Relaxed structures from a DFT study of these cases:
- rutile TiO2 with 1 Pb for Ti and 1 O vacancy in 16 formula units; lowest arrangement found, stress-free
- anatase TiO2 with 1 Pb for Ti and 1 O vacancy in 16 formula units; lowest arrangement found, stress-free
- α-PbO2-type TiO2 with 1 Pb for Ti and 1 O vacancy in 16 formula units; lowest arrangement found, stress-free
- brookite TiO2 with 1 Pb for Ti and 1 O vacancy in 16 formula units; lowest arrangement found, stress-free

They can include metastable forms, forms that only their symmetry keeps from distorting, and reference structures, such as a clean host or a free molecule. Many lattices were held, and may come from another functional. Learned potentials proposed many of the starting structures, and made any amorphous part.

A crystal, started in the rutile structure (PbTi15O31), loosely relaxed in PBEsol with the lattice free:
{"group": "Fmm2", "cell": {"a": 11.946, "b": 12.89, "c": 13.086}, "sites": [["O", "4a", 0, 0, 0.1611], ["O", "4a", 0, 0, 0.6595], ["O", "4a", 0, 0, 0.851], ["O", "8b", 0.25, 0.25, 0.1024], ["O", "8b", 0.25, 0.25, 0.4045], ["O", "8c", 0, 0.2449, 0.4064], ["O", "8c", 0, 0.2484, 0.6019], ["O", "8d", 0.2417, 0, 0.6481], ["O", "8d", 0.247, 0, 0.3436], ["O", "16e", 0.1227, 0.0975, 0.0029], ["O", "16e", 0.1239, 0.1489, 0.2541], ["O", "16e", 0.1242, 0.1535, 0.7547], ["O", "16e", 0.1373, 0.1018, 0.4998], ["Pb", "4a", 0, 0, 0.4305], ["Ti", "4a", 0, 0, 0.0035], ["Ti", "8b", 0.25, 0.25, 0.2646], ["Ti", "8c", 0, 0.2493, 0.2622], ["Ti", "8d", 0.1163, 0, 0.7493], ["Ti", "8d", 0.1417, 0, 0.2301], ["Ti", "8d", 0.2458, 0, 0.989], ["Ti", "16e", 0.1252, 0.2452, 0.5118]]}

A crystal, started in the rutile structure (PbTi15O31), relaxed in PBEsol with the lattice free:
{"group": "Cm", "cell": {"a": 11.813, "b": 12.973, "c": 8.828, "beta": 131.34}, "sites": [["O", "2a", 0.1086, 0, 0.7157], ["O", "2a", 0.1462, 0, 0.3049], ["O", "2a", 0.17, 0.5, 0.2978], ["O", "2a", 0.3585, 0, 0.6972], ["O", "2a", 0.3746, 0.5, 0.7178], ["O", "2a", 0.3947, 0, 0.3009], ["O", "2a", 0.425, 0.5, 0.3333], ["O", "4b", 0.1086, 0.2491, 0.2008], ["O", "4b", 0.1354, 0.3395, 0.5046], ["O", "4b", 0.1359, 0.0987, 0.0112], ["O", "4b", 0.1362, 0.1493, 0.5097], ["O", "4b", 0.1384, 0.4034, 0.9977], ["O", "4b", 0.1654, 0.2475, 0.814], ["O", "4b", 0.3588, 0.2519, 0.2012], ["O", "4b", 0.3772, 0.4037, 0.9981], ["O", "4b", 0.3837, 0.3467, 0.5073], ["O", "4b", 0.3894, 0.097, 0.0087], ["O", "4b", 0.3901, 0.1486, 0.5074], ["O", "4b", 0.4144, 0.2488, 0.8135], ["Pb", "2a", 0.1489, 0.5, 0.6215], ["Ti", "2a", 0.016, 0, 0.0039], ["Ti", "2a", 0.0204, 0.5, 0.0198], ["Ti", "2a", 0.1506, 0, 0.5541], ["Ti", "2a", 0.2759, 0, 0.0289], ["Ti", "2a", 0.2917, 0.5, 0.066], ["Ti", "2a", 0.343, 0, 0.4659], ["Ti", "2a", 0.3728, 0.5, 0.5078], ["Ti", "4b", 0.0001, 0.2476, 0.487], ["Ti", "4b", 0.1246, 0.2513, 0.9927], ["Ti", "4b", 0.2496, 0.2493, 0.4889], ["Ti", "4b", 0.3763, 0.2503, 0.9962]]}

A crystal, started in the rutile structure (PbTi15O31), relaxed in r2SCAN+rVV10 with the lattice free:
{"group": "Cm", "cell": {"a": 11.852, "b": 12.96, "c": 8.829, "beta": 131.57}, "sites": [["O", "2a", 0.1085, 0, 0.715], ["O", "2a", 0.1471, 0, 0.3054], ["O", "2a", 0.1688, 0.5, 0.2991], ["O", "2a", 0.3583, 0, 0.6984], ["O", "2a", 0.3733, 0.5, 0.7171], ["O", "2a", 0.3947, 0, 0.3011], ["O", "2a", 0.4235, 0.5, 0.332], ["O", "4b", 0.1078, 0.249, 0.2002], ["O", "4b", 0.1346, 0.3398, 0.5034], ["O", "4b", 0.1356, 0.1493, 0.5091], ["O", "4b", 0.1358, 0.0987, 0.0109], ["O", "4b", 0.1382, 0.4035, 0.9982], ["O", "4b", 0.1649, 0.2477, 0.8128], ["O", "4b", 0.3579, 0.2519, 0.2007], ["O", "4b", 0.3781, 0.4035, 0.9991], ["O", "4b", 0.3833, 0.3469, 0.5069], ["O", "4b", 0.3889, 0.0972, 0.0086], ["O", "4b", 0.3897, 0.1487, 0.5078], ["O", "4b", 0.4139, 0.2489, 0.8126], ["Pb", "2a", 0.1485, 0.5, 0.6202], ["Ti", "2a", 0.0155, 0, 0.0041], ["Ti", "2a", 0.0207, 0.5, 0.0201], ["Ti", "2a", 0.1503, 0, 0.553], ["Ti", "2a", 0.2751, 0, 0.0279], ["Ti", "2a", 0.291, 0.5, 0.0645], ["Ti", "2a", 0.3442, 0, 0.4671], ["Ti", "2a", 0.3726, 0.5, 0.5078], ["Ti", "4b", 0.0014, 0.2475, 0.4889], ["Ti", "4b", 0.1264, 0.2508, 0.9921], ["Ti", "4b", 0.2507, 0.2497, 0.4908], ["Ti", "4b", 0.3795, 0.2498, 0.9984]]}

A crystal, started in the rutile structure (PbTi15O31), relaxed in LDA with the lattice free:
{"group": "Cm", "cell": {"a": 11.726, "b": 12.867, "c": 8.742, "beta": 131.55}, "sites": [["O", "2a", 0.1076, 0, 0.7158], ["O", "2a", 0.1451, 0, 0.3057], ["O", "2a", 0.1682, 0.5, 0.2974], ["O", "2a", 0.3595, 0, 0.6984], ["O", "2a", 0.3738, 0.5, 0.7177], ["O", "2a", 0.3955, 0, 0.3016], ["O", "2a", 0.4244, 0.5, 0.3325], ["O", "4b", 0.1073, 0.249, 0.1997], ["O", "4b", 0.1346, 0.3402, 0.5035], ["O", "4b", 0.1363, 0.1491, 0.5098], ["O", "4b", 0.1363, 0.0988, 0.0117], ["O", "4b", 0.1378, 0.4032, 0.9969], ["O", "4b", 0.164, 0.2476, 0.811], ["O", "4b", 0.3577, 0.2519, 0.2003], ["O", "4b", 0.3774, 0.4034, 0.998], ["O", "4b", 0.3831, 0.347, 0.5063], ["O", "4b", 0.3882, 0.0973, 0.0069], ["O", "4b", 0.3897, 0.1485, 0.5073], ["O", "4b", 0.4131, 0.249, 0.8106], ["Pb", "2a", 0.148, 0.5, 0.6206], ["Ti", "2a", 0.0156, 0, 0.0051], ["Ti", "2a", 0.0191, 0.5, 0.0174], ["Ti", "2a", 0.1501, 0, 0.5531], ["Ti", "2a", 0.2743, 0, 0.0265], ["Ti", "2a", 0.2899, 0.5, 0.063], ["Ti", "2a", 0.3436, 0, 0.466], ["Ti", "2a", 0.3724, 0.5, 0.5071], ["Ti", "4b", 0.0028, 0.2475, 0.4924], ["Ti", "4b", 0.1276, 0.2508, 0.9937], ["Ti", "4b", 0.2525, 0.2496, 0.4944], ["Ti", "4b", 0.3808, 0.2501, 0.0003]]}

A crystal, started in the columbite structure (31 O, 1 Pb and 15 Ti atoms), relaxed in PBEsol with the lattice free:
47
Lattice="4.5555 5.5071 0.0384 4.5549 -5.5067 -0.0369 -0.0015 -0.0674 -9.8409" pbc="T T T"
O 3.349 -3.479 -9.423
O 8.129 -0.772 -9.426
O 3.588 -0.747 -9.428
O 3.376 1.989 -9.444
Ti 4.587 -4.652 -8.667
Ti 6.803 -1.948 -8.625
Ti 4.611 0.909 -8.557
Ti 2.401 -1.843 -8.539
O 5.757 -3.461 -7.964
O 5.708 -0.732 -7.77
O 1.106 -0.728 -7.702
O 5.898 2.035 -7.708
O 3.694 0.519 -7.026
O 3.346 3.247 -6.995
O 3.416 -2.169 -6.949
O 8.218 0.566 -6.873
Ti 4.456 4.322 -6.185
Ti 4.642 -0.954 -6.144
Ti 6.932 1.756 -6.103
Pb 1.966 1.3 -5.866
O 5.683 0.667 -5.279
O 5.883 3.432 -5.272
O 5.848 -1.99 -5.218
O 3.419 -3.422 -4.507
O 3.519 -0.581 -4.53
O 8.217 -0.598 -4.52
O 3.5 2.206 -4.339
Ti 2.308 -1.786 -3.68
Ti 6.936 -1.762 -3.695
Ti 4.631 0.973 -3.664
Ti 4.461 -4.562 -3.462
O 5.863 -3.441 -2.906
O 1.077 -0.627 -2.878
O 5.679 -0.658 -2.823
O 5.872 2.122 -2.796
O 3.382 -2.092 -2.068
O 3.585 0.647 -2.03
O 3.373 3.417 -1.978
O 8.075 0.648 -1.948
Ti 4.615 -0.967 -1.252
Ti 2.342 1.77 -1.221
Ti 6.781 1.869 -1.114
Ti 4.583 4.501 -1.104
O 5.853 -2.115 -0.444
O 1.088 0.623 -0.4
O 5.66 0.644 -0.379
O 5.857 3.398 -0.307

A crystal, started in the columbite structure (31 O, 1 Pb and 15 Ti atoms), loosely relaxed in r2SCAN+rVV10 with the lattice free:
47
Lattice="4.5519 5.5076 0.0387 4.5531 -5.5087 -0.034 -0.0051 -0.065 -9.8483" pbc="T T T"
O 3.349 -3.474 -9.433
O 8.117 -0.766 -9.43
O 3.579 -0.739 -9.435
O 3.373 1.999 -9.45
Ti 4.582 -4.648 -8.669
Ti 6.797 -1.947 -8.625
Ti 4.602 0.913 -8.558
Ti 2.393 -1.839 -8.545
O 5.75 -3.458 -7.956
O 5.706 -0.724 -7.771
O 1.104 -0.723 -7.709
O 5.886 2.043 -7.711
O 3.416 -2.17 -6.957
O 3.679 0.519 -7.03
O 3.344 3.246 -6.999
O 8.202 0.564 -6.881
Ti 4.448 4.319 -6.185
Ti 4.64 -0.956 -6.146
Ti 6.925 1.757 -6.105
Pb 1.957 1.29 -5.867
O 5.68 0.665 -5.28
O 5.878 3.431 -5.273
O 5.844 -1.996 -5.225
O 3.422 -3.417 -4.513
O 3.516 -0.58 -4.531
O 8.205 -0.597 -4.519
O 3.498 2.207 -4.357
Ti 2.308 -1.785 -3.678
Ti 6.923 -1.768 -3.693
Ti 4.625 0.981 -3.666
Ti 4.459 -4.562 -3.468
O 5.857 -3.438 -2.902
O 1.082 -0.623 -2.875
O 5.678 -0.654 -2.823
O 5.866 2.126 -2.795
O 3.385 -2.098 -2.068
O 3.579 0.644 -2.034
O 8.069 0.642 -1.954
O 3.376 3.412 -1.983
Ti 4.614 -0.969 -1.247
Ti 2.342 1.768 -1.219
Ti 6.781 1.862 -1.114
Ti 4.58 4.498 -1.105
O 5.845 -2.12 -0.438
O 1.09 0.619 -0.398
O 5.659 0.64 -0.374
O 5.85 3.393 -0.306

A crystal, started in the columbite structure (31 O, 1 Pb and 15 Ti atoms), loosely relaxed in LDA with the lattice free:
47
Lattice="4.5173 5.4504 0.0403 4.519 -5.4519 -0.0329 -0.008 -0.0654 -9.7646" pbc="T T T"
O 3.553 -0.731 -9.352
O 3.34 1.975 -9.37
O 3.316 -3.439 -9.345
O 8.053 -0.762 -9.345
Ti 4.54 -4.615 -8.592
Ti 6.749 -1.935 -8.549
Ti 2.372 -1.828 -8.472
Ti 4.566 0.895 -8.488
O 5.704 -3.428 -7.888
O 5.652 -0.716 -7.71
O 1.086 -0.719 -7.64
O 5.841 2.019 -7.647
O 3.648 0.518 -6.965
O 3.385 -2.149 -6.893
O 3.307 3.206 -6.938
O 8.139 0.554 -6.814
Ti 4.606 -0.94 -6.096
Ti 6.871 1.746 -6.053
Ti 4.415 4.274 -6.128
Pb 1.935 1.282 -5.813
O 5.8 -1.977 -5.177
O 5.633 0.653 -5.237
O 5.834 3.392 -5.229
O 3.386 -3.38 -4.468
O 3.49 -0.574 -4.491
O 8.154 -0.586 -4.478
O 3.467 2.187 -4.316
Ti 6.881 -1.75 -3.661
Ti 2.296 -1.777 -3.647
Ti 4.592 0.955 -3.635
Ti 4.431 -4.517 -3.438
O 5.818 -3.399 -2.885
O 1.067 -0.618 -2.85
O 5.631 -0.647 -2.8
O 5.82 2.101 -2.772
O 3.353 -2.077 -2.046
O 3.553 0.638 -2.015
O 3.343 3.379 -1.964
O 8.01 0.636 -1.926
Ti 4.582 -0.948 -1.233
Ti 2.321 1.76 -1.21
Ti 6.735 1.852 -1.106
Ti 4.551 4.46 -1.1
O 5.806 -2.099 -0.437
O 1.077 0.614 -0.395
O 5.611 0.633 -0.375
O 5.809 3.364 -0.298

A crystal, started in the brookite structure (31 O, 1 Pb and 15 Ti atoms), relaxed in PBEsol with the lattice free:
47
Lattice="0.0026 5.4652 5.1564 0.0077 5.4315 -5.1207 -9.2527 -0.0086 0.0046" pbc="T T T"
Ti -1.089 4.946 -4.391
O -9.082 6.247 -4.102
O -4.379 6.24 -3.471
Ti -5.75 4.928 -3.237
O -2.394 7.573 -2.681
O -1.987 4.841 -2.619
O -6.943 6.147 -2.519
O -6.738 3.45 -2.257
Ti -1.3 3.082 -1.912
Ti -3.349 5.951 -1.829
Ti -1.089 8.672 -1.729
O -4.607 4.622 -1.588
O -9.077 7.395 -1.635
O -9.112 1.949 -1.515
Pb -8.371 5.219 -1.13
O -4.451 1.933 -0.863
O -4.485 7.35 -0.891
Ti -5.74 3.298 -0.664
Ti -5.85 8.658 -0.604
O -1.971 3.406 -0.155
O -2.407 0.625 -0.128
O -2.458 6.029 -0.128
O -2.058 8.753 -0.09
O -7.072 2.153 0.205
O -6.665 10.341 0.223
O -6.605 4.794 0.27
O -7.059 7.69 0.349
Ti -3.444 7.65 0.679
Ti -3.337 2.221 0.8
O -4.586 3.547 1.041
Ti -1.317 4.959 0.983
O -4.667 8.969 1.001
O -0.01 6.262 1.074
O -0.056 3.62 1.634
O -4.485 6.273 1.717
Ti -8.117 7.493 1.829
O -0.065 9.004 1.77
Ti -7.982 2.293 1.89
Ti -5.755 4.93 1.894
O -2.464 7.497 2.412
O -2.154 4.836 2.545
O -6.716 3.382 2.809
O -7.095 6.086 2.802
Ti -3.513 5.99 3.433
O -4.697 4.658 3.612
O -0.038 4.673 4.277
Ti -7.982 6.042 4.498

A crystal, started in the brookite structure (31 O, 1 Pb and 15 Ti atoms), loosely relaxed in r2SCAN+rVV10 with the lattice free:
47
Lattice="-0.0008 5.4635 5.1543 0.006 5.4339 -5.1229 -9.2516 -0.0043 0.0061" pbc="T T T"
Ti -1.1 4.948 -4.392
O -9.084 6.255 -4.103
O -4.387 6.248 -3.472
Ti -5.753 4.939 -3.243
O -2.395 7.569 -2.684
O -1.996 4.839 -2.627
O -6.946 6.15 -2.502
O -6.741 3.444 -2.266
Ti -1.296 3.083 -1.908
Ti -3.353 5.951 -1.827
Ti -1.095 8.671 -1.733
O -4.609 4.619 -1.595
O -9.082 7.403 -1.629
O -9.113 1.953 -1.513
Pb -8.375 5.236 -1.117
O -4.453 1.928 -0.864
O -4.489 7.347 -0.891
Ti -5.739 3.293 -0.668
Ti -5.856 8.654 -0.611
O -1.977 3.411 -0.156
O -2.404 0.633 -0.13
O -2.453 6.041 -0.132
O -2.067 8.765 -0.092
O -7.066 2.151 0.209
O -6.678 10.333 0.222
O -6.608 4.793 0.266
O -7.06 7.67 0.333
Ti -3.449 7.653 0.684
Ti -3.338 2.23 0.798
O -4.586 3.553 1.034
Ti -1.308 4.97 0.979
O -4.671 8.974 0.995
O -0.012 6.275 1.081
O -0.052 3.621 1.635
O -4.49 6.278 1.717
Ti -8.103 7.517 1.829
O -0.063 9.009 1.766
Ti -7.984 2.291 1.892
Ti -5.767 4.938 1.892
O -2.463 7.497 2.412
O -2.157 4.832 2.537
O -6.721 3.388 2.806
O -7.092 6.094 2.803
Ti -3.512 5.982 3.428
O -4.695 4.652 3.607
O -0.04 4.671 4.274
Ti -7.988 6.041 4.498

A crystal, started in the brookite structure (31 O, 1 Pb and 15 Ti atoms), loosely relaxed in LDA with the lattice free:
47
Lattice="-0.0041 5.411 5.1098 0.0043 5.3825 -5.0795 -9.1753 -0.0001 0.0075" pbc="T T T"
Ti -1.094 4.892 -4.35
O -9.009 6.199 -4.066
O -4.353 6.188 -3.454
Ti -5.704 4.884 -3.215
O -2.383 7.504 -2.658
O -1.977 4.8 -2.599
O -6.899 6.089 -2.491
O -6.697 3.406 -2.251
Ti -1.28 3.064 -1.89
Ti -3.33 5.912 -1.817
Ti -1.085 8.595 -1.715
O -4.58 4.581 -1.581
O -9.006 7.328 -1.612
O -9.033 1.945 -1.492
Pb -8.317 5.188 -1.097
O -4.412 1.922 -0.863
O -4.452 7.281 -0.894
Ti -5.693 3.271 -0.66
Ti -5.804 8.581 -0.613
O -2.388 0.625 -0.124
O -1.962 3.377 -0.149
O -2.442 5.976 -0.129
O -2.049 8.678 -0.083
O -7.008 2.137 0.205
O -6.623 10.242 0.213
O -6.56 4.762 0.257
O -7.009 7.61 0.329
Ti -3.421 7.571 0.681
Ti -3.307 2.209 0.784
O -4.561 3.521 1.028
Ti -1.3 4.921 0.977
O -4.641 8.885 0.99
O -0.008 6.209 1.074
O -0.064 3.58 1.622
O -4.451 6.219 1.698
O -0.068 8.924 1.749
Ti -8.028 7.454 1.824
Ti -7.923 2.262 1.873
Ti -5.723 4.887 1.878
O -2.442 7.423 2.389
O -2.141 4.789 2.531
O -6.666 3.355 2.778
O -7.037 6.033 2.777
Ti -3.48 5.934 3.398
O -4.666 4.613 3.581
O -0.045 4.627 4.233
Ti -7.924 5.988 4.461
